Relaxed structures: Cs2TiBr6

In Cs2TiBr6, every Ti atom was replaced by Zr or Pb. Each began in the structure of Cs2TiBr6, and the atoms and the lattice relaxed within its symmetry.

Cs2TiBr6 (Fm-3m), relaxed in HSE06 (VASP):
{"group": "Fm-3m", "cell": {"a": 10.959}, "sites": [["Br", "24e", 0, 0, 0.229], ["Cs", "8c", 0.25, 0.25, 0.25], ["Ti", "4a", 0, 0, 0]]}

Cs2TiBr6 (Fm-3m), relaxed in PBEsol (VASP):
{"group": "Fm-3m", "cell": {"a": 10.618}, "sites": [["Br", "24e", 0, 0, 0.236], ["Cs", "8c", 0.25, 0.25, 0.25], ["Ti", "4a", 0, 0, 0]]}

Cs2TiBr6 (Fm-3m), relaxed in r2SCAN+rVV10 (VASP):
{"group": "Fm-3m", "cell": {"a": 10.631}, "sites": [["Br", "24e", 0, 0, 0.2371], ["Cs", "8c", 0.25, 0.25, 0.25], ["Ti", "4a", 0, 0, 0]]}

Cs2TiBr6 (Fm-3m), relaxed in TM (VASP):
{"group": "Fm-3m", "cell": {"a": 10.588}, "sites": [["Br", "24e", 0, 0, 0.2381], ["Cs", "8c", 0.25, 0.25, 0.25], ["Ti", "4a", 0, 0, 0]]}

Cs2TiBr6 (Fm-3m), relaxed in r2SCANh (VASP):
{"group": "Fm-3m", "cell": {"a": 10.795}, "sites": [["Br", "24e", 0, 0, 0.2331], ["Cs", "8c", 0.25, 0.25, 0.25], ["Ti", "4a", 0, 0, 0]]}

Cs2ZrBr6 (Fm-3m), relaxed in HSE06 (VASP):
{"group": "Fm-3m", "cell": {"a": 11.148}, "sites": [["Br", "24e", 0, 0, 0.2359], ["Cs", "8c", 0.25, 0.25, 0.25], ["Zr", "4a", 0, 0, 0]]}

Cs2ZrBr6 (Fm-3m), relaxed in PBEsol (VASP):
{"group": "Fm-3m", "cell": {"a": 10.797}, "sites": [["Br", "24e", 0, 0, 0.2427], ["Cs", "8c", 0.25, 0.25, 0.25], ["Zr", "4a", 0, 0, 0]]}

Cs2ZrBr6 (Fm-3m), relaxed in r2SCAN+rVV10 (VASP):
{"group": "Fm-3m", "cell": {"a": 10.802}, "sites": [["Br", "24e", 0, 0, 0.2438], ["Cs", "8c", 0.25, 0.25, 0.25], ["Zr", "4a", 0, 0, 0]]}

Cs2ZrBr6 (Fm-3m), relaxed in TM (VASP):
{"group": "Fm-3m", "cell": {"a": 10.759}, "sites": [["Br", "24e", 0, 0, 0.2446], ["Cs", "8c", 0.25, 0.25, 0.25], ["Zr", "4a", 0, 0, 0]]}

Cs2ZrBr6 (Fm-3m), relaxed in r2SCANh (VASP):
{"group": "Fm-3m", "cell": {"a": 10.95}, "sites": [["Br", "24e", 0, 0, 0.2405], ["Cs", "8c", 0.25, 0.25, 0.25], ["Zr", "4a", 0, 0, 0]]}

Cs2PbBr6 (Fm-3m), relaxed in HSE06 (VASP):
{"group": "Fm-3m", "cell": {"a": 11.224}, "sites": [["Br", "24e", 0, 0, 0.2409], ["Cs", "8c", 0.25, 0.25, 0.25], ["Pb", "4a", 0, 0, 0]]}

Cs2PbBr6 (Fm-3m), relaxed in PBEsol (VASP):
{"group": "Fm-3m", "cell": {"a": 10.873}, "sites": [["Br", "24e", 0, 0, 0.2497], ["Cs", "8c", 0.25, 0.25, 0.25], ["Pb", "4a", 0, 0, 0]]}

Cs2PbBr6 (Fm-3m), relaxed in r2SCAN (VASP):
{"group": "Fm-3m", "cell": {"a": 11.062}, "sites": [["Br", "24e", 0, 0, 0.2462], ["Cs", "8c", 0.25, 0.25, 0.25], ["Pb", "4a", 0, 0, 0]]}

Cs2PbBr6 (Fm-3m), relaxed in r2SCAN+rVV10 (VASP):
{"group": "Fm-3m", "cell": {"a": 10.876}, "sites": [["Br", "24e", 0, 0, 0.2499], ["Cs", "8c", 0.25, 0.25, 0.25], ["Pb", "4a", 0, 0, 0]]}

Cs2PbBr6 (Fm-3m), relaxed in TM (VASP):
{"group": "Fm-3m", "cell": {"a": 10.843}, "sites": [["Br", "24e", 0, 0, 0.2505], ["Cs", "8c", 0.25, 0.25, 0.25], ["Pb", "4a", 0, 0, 0]]}

Cs2PbBr6 (Fm-3m), relaxed in r2SCANh (VASP):
{"group": "Fm-3m", "cell": {"a": 11.042}, "sites": [["Br", "24e", 0, 0, 0.2454], ["Cs", "8c", 0.25, 0.25, 0.25], ["Pb", "4a", 0, 0, 0]]}

Cs2PbBr6 (Fm-3m), held on the lattice of Cs2TiBr6, relaxed in HSE06 (VASP):
{"group": "Fm-3m", "cell": {"a": 10.961}, "sites": [["Br", "24e", 0, 0, 0.2459], ["Cs", "8c", 0.25, 0.25, 0.25], ["Pb", "4a", 0, 0, 0]]}

Cs2PbBr6 (Fm-3m), held on the lattice of Cs2TiBr6, relaxed in PBEsol (VASP):
{"group": "Fm-3m", "cell": {"a": 10.618}, "sites": [["Br", "24e", 0, 0, 0.2548], ["Cs", "8c", 0.25, 0.25, 0.25], ["Pb", "4a", 0, 0, 0]]}

Cs2PbBr6 (Fm-3m), held on the lattice of Cs2TiBr6, relaxed in r2SCAN (VASP):
{"group": "Fm-3m", "cell": {"a": 10.815}, "sites": [["Br", "24e", 0, 0, 0.2508], ["Cs", "8c", 0.25, 0.25, 0.25], ["Pb", "4a", 0, 0, 0]]}

Cs2PbBr6 (Fm-3m), held on the lattice of Cs2TiBr6, relaxed in r2SCAN+rVV10 (VASP):
{"group": "Fm-3m", "cell": {"a": 10.63}, "sites": [["Br", "24e", 0, 0, 0.2542], ["Cs", "8c", 0.25, 0.25, 0.25], ["Pb", "4a", 0, 0, 0]]}

Cs2PbBr6 (Fm-3m), held on the lattice of Cs2TiBr6, relaxed in TM (VASP):
{"group": "Fm-3m", "cell": {"a": 10.588}, "sites": [["Br", "24e", 0, 0, 0.2549], ["Cs", "8c", 0.25, 0.25, 0.25], ["Pb", "4a", 0, 0, 0]]}

Cs2PbBr6 (Fm-3m), held on the lattice of Cs2TiBr6, relaxed in r2SCANh (VASP):
{"group": "Fm-3m", "cell": {"a": 10.793}, "sites": [["Br", "24e", 0, 0, 0.25], ["Cs", "8c", 0.25, 0.25, 0.25], ["Pb", "4a", 0, 0, 0]]}
